Relaxed structures: P-421c Pd4S(100) on P63/mcm Zr5Si3(10-10)

3 cells of Pd4S(100) on 2 of Zr5Si3(10-10), with [001] along [0001]; the film is strained by +3.7% and −0.9% in the plane and −1.2% along its normal. The learned potential PET-MAD placed the film on the substrate, for up to three pairs of terminations. DFT then relaxed up to 6 Å on each side of the interface, with the rest of the substrate held and the rest of the film rigid, and the same atoms of each slab alone.

The interface (60 Pd, 15 S, 24 Si and 40 Zr atoms), relaxed in r2SCAN+rVV10:
139
Lattice="5.5519 0 0 0 15.9706 0 0 0 38.4" pbc="T T F"
Si 4.166 0.907 6.607
Zr 1.386 1.825 6.609
Zr 4.159 6.162 6.607
Si 1.383 7.08 6.604
Si 4.166 8.893 6.607
Zr 1.386 9.811 6.609
Zr 4.159 14.148 6.607
Si 1.383 15.066 6.604
Zr 4.164 2.984 8.263
Zr 1.388 5.001 8.262
Zr 4.164 10.969 8.263
Zr 1.388 12.987 8.262
Zr 0.001 0 8.88
Zr 2.776 0.001 8.878
Zr 0.001 7.985 8.88
Zr 2.776 7.986 8.878
Si 1.389 2.439 9.201
Si 4.163 5.546 9.201
Si 1.389 10.424 9.201
Si 4.163 13.531 9.201
Si 4.165 1.565 10.759
Si 1.39 6.419 10.757
Si 4.165 9.55 10.759
Si 1.39 14.404 10.757
Zr 0.001 3.993 11.132
Zr 2.776 3.994 11.132
Zr 0.001 11.979 11.132
Zr 2.776 11.979 11.132
Zr 1.388 1.014 11.685
Zr 4.164 6.972 11.685
Zr 1.388 8.999 11.685
Zr 4.164 14.957 11.685
Zr 4.164 2.027 13.441
Si 1.388 3.107 13.441
Si 4.164 4.878 13.441
Zr 1.388 5.958 13.441
Zr 4.164 10.013 13.441
Si 1.388 11.092 13.441
Si 4.164 12.864 13.441
Zr 1.388 13.943 13.441
Zr 4.167 14.985 15.149
Zr 1.4 0.998 15.164
Zr 4.176 7.031 15.159
Zr 1.373 8.97 15.185
Zr 0.017 4.013 15.747
Zr 2.797 3.988 15.731
Zr 2.755 11.991 15.741
Zr 5.535 11.972 15.768
Si 4.178 1.558 16.104
Si 1.387 14.417 16.129
Si 1.427 6.419 16.191
Si 4.124 9.565 16.192
Si 4.126 5.592 17.486
Si 4.145 13.523 17.532
Si 1.424 2.479 17.554
Si 1.395 10.432 17.551
Zr 0.025 0.029 18.026
Zr 2.806 0.006 17.996
Zr 5.54 7.995 18.053
Zr 2.76 8.005 18.166
Zr 4.235 3.028 18.513
Zr 1.311 13.007 18.633
Zr 1.458 4.999 18.77
Zr 4.095 10.999 18.776
Pd 4.063 14.348 19.736
Pd 1.679 1.654 19.805
Pd 4.358 5.894 19.788
Pd 1.068 10.009 19.852
Pd 1.156 15.021 20.442
Pd 4.547 1.151 20.459
Pd 1.315 7.235 20.48
Pd 4.291 8.455 20.519
Pd 0.269 3.7 20.77
Pd 3.067 3.675 20.819
Pd 5.406 12.412 20.94
S 3.124 10.434 21.065
Pd 2.523 12.638 21.103
S 2.729 0.549 21.813
S 2.883 6.055 21.867
Pd 4.643 15.11 22.423
Pd 4.877 10.226 22.511
Pd 0.874 1.58 22.814
Pd 4.709 4.956 22.759
Pd 1.955 9.624 22.86
Pd 1.875 4.258 23.11
Pd 1.904 14.774 23.071
Pd 1.037 6.946 23.185
Pd 3.721 2.042 23.321
Pd 3.821 7.618 23.348
Pd 1.034 12.179 23.328
Pd 3.781 12.621 23.525
S 0.044 3.334 24.28
S 0.12 8.791 24.289
S 0.026 14.045 24.308
Pd 3.744 10.144 25.116
Pd 3.779 15.52 25.091
Pd 3.756 4.775 25.247
Pd 0.942 5.306 25.485
Pd 0.942 10.629 25.485
Pd 0.942 15.953 25.485
Pd 1.955 2.648 25.667
Pd 1.955 7.971 25.667
Pd 1.955 13.295 25.667
Pd 4.729 2.203 26.085
Pd 4.729 7.527 26.085
Pd 4.729 12.85 26.085
S 2.788 0.803 26.726
S 2.788 6.127 26.726
S 2.788 11.45 26.726
Pd 5.087 4.438 27.637
Pd 5.087 9.762 27.637
Pd 5.087 15.085 27.637
Pd 2.399 4.19 27.985
Pd 2.399 9.514 27.985
Pd 2.399 14.837 27.985
Pd 0.973 1.614 28.182
Pd 0.973 6.937 28.182
Pd 0.973 12.261 28.182
Pd 3.774 1.546 28.591
Pd 3.774 6.87 28.591
Pd 3.774 12.193 28.591
S 0.609 3.598 29.466
S 0.609 8.921 29.466
S 0.609 14.245 29.466
Pd 4.34 4.726 30.379
Pd 4.34 10.05 30.379
Pd 4.34 15.374 30.379
Pd 1.59 0.088 30.517
Pd 1.59 5.412 30.517
Pd 1.59 10.735 30.517
Pd 2.39 2.743 30.699
Pd 2.39 8.067 30.699
Pd 2.39 13.39 30.699
Pd 5.136 2.049 30.825
Pd 5.136 7.372 30.825
Pd 5.136 12.696 30.825
S 3.342 0.938 31.816
S 3.342 6.261 31.816
S 3.342 11.585 31.816

The strained slab of P-421c Pd4S(100) alone (60 Pd and 15 S atoms), relaxed in r2SCAN+rVV10:
75
Lattice="5.5519 0 0 0 15.9706 0 0 0 25.6" pbc="T T F"
Pd 3.297 4.401 6.989
Pd 3.3 9.72 6.992
Pd 3.31 15.043 6.983
Pd 0.342 5.195 7.387
Pd 0.345 10.524 7.391
Pd 0.346 15.851 7.394
Pd 4.107 1.891 7.581
Pd 4.102 7.207 7.585
Pd 4.107 12.532 7.583
Pd 1.187 2.607 7.746
Pd 1.176 7.933 7.742
Pd 1.183 13.26 7.738
S 2.305 0.679 8.106
S 2.291 6.008 8.11
S 2.296 11.333 8.11
Pd 4.487 4.025 9.333
Pd 4.49 9.347 9.334
Pd 4.488 14.67 9.333
Pd 1.79 4.328 9.782
Pd 1.792 9.651 9.781
Pd 1.79 14.972 9.782
Pd 5.551 1.389 10.03
Pd 0.001 6.712 10.031
Pd 0.008 12.038 10.028
Pd 2.816 1.65 10.116
Pd 2.819 6.975 10.119
Pd 2.826 12.297 10.119
S 0.084 3.444 11.156
S 0.086 8.769 11.157
S 0.085 14.092 11.156
Pd 3.756 4.883 11.889
Pd 3.756 10.206 11.89
Pd 3.756 15.531 11.888
Pd 0.927 0.039 12.257
Pd 0.927 5.363 12.257
Pd 0.927 10.686 12.257
Pd 1.94 2.705 12.439
Pd 1.94 8.029 12.439
Pd 1.94 13.352 12.439
Pd 4.714 2.26 12.857
Pd 4.714 7.584 12.857
Pd 4.714 12.907 12.857
S 2.773 0.86 13.498
S 2.773 6.184 13.498
S 2.773 11.507 13.498
Pd 5.072 4.496 14.409
Pd 5.072 9.819 14.409
Pd 5.072 15.143 14.409
Pd 2.384 4.247 14.758
Pd 2.384 9.571 14.758
Pd 2.384 14.894 14.758
Pd 0.958 1.671 14.954
Pd 0.958 6.995 14.954
Pd 0.958 12.318 14.954
Pd 3.759 1.603 15.364
Pd 3.759 6.927 15.364
Pd 3.759 12.25 15.364
S 0.594 3.655 16.238
S 0.594 8.978 16.238
S 0.594 14.302 16.238
Pd 4.325 4.784 17.151
Pd 4.325 10.107 17.151
Pd 4.325 15.431 17.151
Pd 1.575 0.146 17.289
Pd 1.575 5.469 17.289
Pd 1.575 10.793 17.289
Pd 2.375 2.8 17.471
Pd 2.375 8.124 17.471
Pd 2.375 13.447 17.471
Pd 5.121 2.106 17.597
Pd 5.121 7.43 17.597
Pd 5.121 12.753 17.597
S 3.327 0.995 18.588
S 3.327 6.318 18.588
S 3.327 11.642 18.588

The interface (60 Pd, 15 S, 24 Si and 40 Zr atoms), relaxed in r2SCAN+rVV10:
139
Lattice="5.5519 0 0 0 15.9706 0 0 0 38.4" pbc="T T F"
Si 1.388 2.424 6.527
Si 4.164 5.566 6.532
Si 1.388 10.409 6.527
Si 4.164 13.552 6.532
Zr 0.004 0.004 6.885
Zr 2.769 0.005 6.889
Zr 0.004 7.989 6.885
Zr 2.769 7.991 6.889
Zr 4.163 2.988 7.37
Zr 1.382 5.007 7.364
Zr 4.163 10.973 7.37
Zr 1.382 12.992 7.364
Si 4.164 0.918 9.144
Si 1.386 7.067 9.143
Si 4.164 8.903 9.144
Si 1.386 15.052 9.143
Zr 1.387 1.976 9.203
Zr 4.162 6.011 9.204
Zr 1.387 9.961 9.203
Zr 4.162 13.996 9.204
Zr 4.16 2.982 10.919
Zr 1.387 5.004 10.919
Zr 4.16 10.967 10.919
Zr 1.387 12.989 10.919
Zr 0 0 11.468
Zr 2.776 0 11.468
Zr 0 7.985 11.468
Zr 2.776 7.985 11.468
Si 1.388 2.439 11.853
Si 4.164 5.546 11.853
Si 1.388 10.425 11.853
Si 4.164 13.531 11.853
Si 4.164 1.554 13.388
Si 1.388 6.432 13.388
Si 4.164 9.539 13.388
Si 1.388 14.417 13.388
Zr 0 3.993 13.773
Zr 2.776 3.993 13.773
Zr 0 11.978 13.773
Zr 2.776 11.978 13.773
Zr 1.387 1.006 14.314
Zr 4.162 6.982 14.306
Zr 1.392 8.998 14.311
Zr 4.157 14.957 14.312
Si 4.135 4.88 16.043
Zr 4.162 1.98 16.111
Si 1.41 3.1 16.061
Zr 1.365 5.992 16.073
Zr 4.164 9.993 16.075
Si 1.401 11.113 16.065
Si 4.13 12.862 16.085
Zr 1.362 13.982 16.1
Zr 1.366 1.039 17.812
Zr 4.131 6.952 17.782
Zr 1.365 9.025 17.775
Zr 4.11 14.96 17.8
Zr 0.011 4.014 18.285
Zr 2.774 4.019 18.366
Zr 5.534 11.937 18.366
Zr 2.755 11.961 18.419
Si 1.373 6.471 18.702
Si 4.214 9.484 18.686
Si 1.214 14.454 18.748
Si 4.077 1.544 18.804
Pd 2.722 8.033 20.046
Pd 5.547 0.163 20.161
Pd 3.946 5.597 20.24
Pd 5.516 7.891 20.155
Pd 4.353 13.538 20.239
Pd 2.747 15.812 20.153
Pd 1.771 2.423 20.283
Pd 1.121 10.393 20.365
Pd 4.705 2.99 20.643
Pd 1.179 5.17 20.638
Pd 3.862 10.622 20.662
Pd 1.456 13.178 20.682
S 3.104 2.485 22.24
S 3.248 7.837 22.241
S 3.218 13.178 22.225
Pd 5.11 6.537 22.605
Pd 5.151 11.956 22.604
Pd 5.023 1.193 22.662
Pd 2.183 0.591 22.925
Pd 2.26 11.285 22.983
Pd 1.181 3.421 23.052
Pd 2.26 5.99 23.093
Pd 1.286 8.711 23.113
Pd 1.297 14.038 23.319
Pd 4.081 3.979 23.583
Pd 4.168 9.374 23.558
Pd 4.116 14.662 23.612
S 0.419 5.242 24.436
S 0.441 10.59 24.402
S 0.413 15.913 24.443
Pd 4.106 6.667 25.241
Pd 4.095 11.983 25.225
Pd 4.075 1.326 25.253
Pd 1.28 1.816 25.586
Pd 1.28 7.14 25.586
Pd 1.28 12.463 25.586
Pd 2.293 4.482 25.768
Pd 2.293 9.806 25.768
Pd 2.293 15.129 25.768
Pd 5.067 4.037 26.186
Pd 5.067 9.361 26.186
Pd 5.067 14.684 26.186
S 3.126 2.637 26.826
S 3.126 7.961 26.826
S 3.126 13.284 26.826
Pd 5.425 0.949 27.738
Pd 5.425 6.273 27.738
Pd 5.425 11.596 27.738
Pd 2.737 0.701 28.086
Pd 2.737 6.024 28.086
Pd 2.737 11.348 28.086
Pd 1.31 3.448 28.283
Pd 1.31 8.772 28.283
Pd 1.31 14.095 28.283
Pd 4.112 3.38 28.692
Pd 4.112 8.704 28.692
Pd 4.112 14.027 28.692
S 0.947 0.108 29.567
S 0.947 5.432 29.567
S 0.947 10.755 29.567
Pd 4.677 1.237 30.479
Pd 4.677 6.561 30.479
Pd 4.677 11.884 30.479
Pd 1.927 1.923 30.618
Pd 1.927 7.246 30.618
Pd 1.927 12.57 30.618
Pd 2.727 4.577 30.799
Pd 2.727 9.901 30.799
Pd 2.727 15.224 30.799
Pd 5.474 3.883 30.926
Pd 5.474 9.206 30.926
Pd 5.474 14.53 30.926
S 3.68 2.772 31.916
S 3.68 8.095 31.916
S 3.68 13.419 31.916

The interface (60 Pd, 15 S, 24 Si and 40 Zr atoms), relaxed in r2SCAN+rVV10:
139
Lattice="5.5519 0 0 0 15.9706 0 0 0 38.4" pbc="T T F"
Zr 4.162 2.934 6.687
Zr 1.386 5.057 6.687
Zr 4.162 10.919 6.687
Zr 1.386 13.042 6.687
Zr 0.003 0.003 7.119
Zr 2.774 0.003 7.116
Zr 0.003 7.988 7.119
Zr 2.774 7.988 7.116
Si 1.391 2.45 7.397
Si 4.166 5.539 7.394
Si 1.391 10.436 7.397
Si 4.166 13.525 7.394
Si 4.165 1.529 9.044
Si 1.39 6.458 9.043
Si 4.165 9.514 9.044
Si 1.39 14.443 9.043
Zr 0 3.994 9.381
Zr 2.776 3.995 9.379
Zr 0 11.979 9.381
Zr 2.776 11.98 9.379
Zr 1.387 1.022 9.96
Zr 4.162 6.963 9.959
Zr 1.387 9.007 9.96
Zr 4.162 14.949 9.959
Zr 4.164 2.027 11.703
Si 1.388 3.107 11.703
Si 4.164 4.878 11.703
Zr 1.388 5.958 11.703
Zr 4.164 10.013 11.703
Si 1.388 11.092 11.703
Si 4.164 12.864 11.703
Zr 1.388 13.943 11.703
Zr 1.388 1.014 13.459
Zr 4.164 6.972 13.459
Zr 1.388 8.999 13.459
Zr 4.164 14.957 13.459
Zr 2.777 4.007 13.999
Zr 5.548 4.015 14.009
Zr 0.006 11.966 13.994
Zr 2.782 11.97 13.99
Si 4.181 1.554 14.392
Si 1.388 6.451 14.4
Si 4.167 9.527 14.402
Si 1.364 14.435 14.358
Si 1.371 2.445 15.887
Si 1.393 10.396 15.915
Si 4.194 13.525 15.906
Si 4.163 5.57 15.964
Zr 2.757 15.96 16.298
Zr 2.772 7.988 16.374
Zr 5.545 7.987 16.383
Zr 5.534 15.965 16.405
Zr 1.423 13.008 16.728
Zr 4.17 3.01 16.847
Zr 1.384 5.021 16.866
Zr 4.206 10.974 16.866
Si 4.023 1.001 18.527
Zr 1.335 1.912 18.539
Si 4.118 8.967 18.642
Zr 4.098 13.976 18.599
Si 1.501 14.923 18.638
Zr 4.161 6.085 18.73
Si 1.418 7.057 18.674
Zr 1.336 9.845 18.674
Pd 0.645 12.23 19.091
Pd 0.337 4.208 19.295
Pd 3.557 11.256 19.65
Pd 3.45 3.18 19.681
Pd 5.539 0.027 20.067
Pd 2.775 0.258 20.439
Pd 2.173 5.6 20.419
Pd 5.548 8.037 20.386
Pd 2.748 8.343 20.507
Pd 2.226 13.566 20.672
Pd 1.23 2.46 21.112
Pd 4.949 13.453 21.058
S 4.431 5.979 21.576
S 4.651 11.199 21.797
S 4.51 0.631 22.115
Pd 0.946 9.915 22.283
Pd 0.603 4.711 22.426
Pd 0.913 15.289 22.533
Pd 3.369 4.093 22.58
Pd 3.664 9.42 22.84
Pd 2.722 12.059 22.944
Pd 2.672 6.813 22.974
Pd 3.636 14.714 23.021
Pd 2.611 1.47 23.168
Pd 5.467 7.325 23.292
Pd 5.388 2.179 23.462
Pd 5.538 12.429 23.524
S 1.738 3.419 24.23
S 1.73 8.616 24.188
S 1.77 13.896 24.248
Pd 5.454 10.021 25.038
Pd 5.408 4.739 25.062
Pd 5.468 15.367 25.114
Pd 2.627 5.209 25.409
Pd 2.627 10.532 25.409
Pd 2.627 15.855 25.409
Pd 3.64 2.551 25.591
Pd 3.64 7.874 25.591
Pd 3.64 13.198 25.591
Pd 0.862 2.106 26.009
Pd 0.862 7.429 26.009
Pd 0.862 12.753 26.009
S 4.473 0.706 26.65
S 4.473 6.029 26.65
S 4.473 11.353 26.65
Pd 1.22 4.341 27.561
Pd 1.22 9.665 27.561
Pd 1.22 14.988 27.561
Pd 4.084 4.093 27.909
Pd 4.084 9.416 27.909
Pd 4.084 14.74 27.909
Pd 2.657 1.517 28.106
Pd 2.657 6.84 28.106
Pd 2.657 12.164 28.106
Pd 5.459 1.449 28.515
Pd 5.459 6.773 28.515
Pd 5.459 12.096 28.515
S 2.293 3.501 29.39
S 2.293 8.824 29.39
S 2.293 14.148 29.39
Pd 0.472 4.629 30.303
Pd 0.472 9.953 30.303
Pd 0.472 15.276 30.303
Pd 3.274 5.315 30.441
Pd 3.274 10.638 30.441
Pd 3.274 15.962 30.441
Pd 4.074 2.646 30.623
Pd 4.074 7.97 30.623
Pd 4.074 13.293 30.623
Pd 1.269 1.952 30.749
Pd 1.269 7.275 30.749
Pd 1.269 12.599 30.749
S 5.027 0.84 31.74
S 5.027 6.164 31.74
S 5.027 11.487 31.74
